Relaxed surfaces of Sr2Pd3Bi5 (Ibam)

Miller indices refer to the conventional cell with roughly a = 11.4 Å, b = 13.6 Å, c = 6.8 Å. A slab's termination, or an adsorbate's site, needn't be the most stable one. Unless it was free, the lattice is the bulk crystal's, which may come from another functional.

A (101) slab (20 Bi, 12 Pd and 8 Sr atoms), relaxed in r2SCAN+rVV10 with the first 20 atoms held:
40
Lattice="9.4491 0 0 -0.0905 9.4486 0 0 0 26.2437" pbc="T T F"
Pd 7.422 0.644 10.721
Bi 3.593 5.255 11.094
Sr 1.465 8.241 11.493
Bi 4.792 0.526 11.611
Pd 2.636 2.661 11.611
Bi 0.48 4.796 11.611
Bi 7.315 7.385 11.611
Sr 6.494 3.778 11.73
Bi 0.051 1.679 12.129
Pd 4.608 7.343 12.502
Pd 8.659 6.053 13.742
Bi 3.858 2.268 14.114
Sr 6.864 0.168 14.514
Pd 1.273 1.286 14.632
Bi 8.566 3.421 14.632
Bi 5.953 6.01 14.632
Bi 3.339 8.599 14.632
Sr 2.353 5.155 14.75
Bi 0.225 8.14 15.15
Pd 5.936 3.303 15.523
Bi 6.778 4.699 7.999
Bi 6.293 1.63 8.307
Bi 1.837 5.865 8.488
Bi 8.487 8.61 8.548
Pd 1.743 8.532 8.569
Sr 0.128 2.753 8.834
Sr 5.057 7.571 8.939
Bi 3.141 1.34 9.062
Pd 4.584 3.651 9.202
Pd 8.65 6.011 9.529
Pd 4.617 7.384 16.715
Pd 8.774 0.295 17.042
Bi 0.768 2.607 17.182
Sr 8.21 5.824 17.305
Sr 3.781 1.194 17.41
Bi 4.781 4.785 17.696
Pd 2.075 4.863 17.674
Bi 1.982 7.53 17.756
Bi 7.065 2.317 17.937
Bi 6.489 8.696 18.244
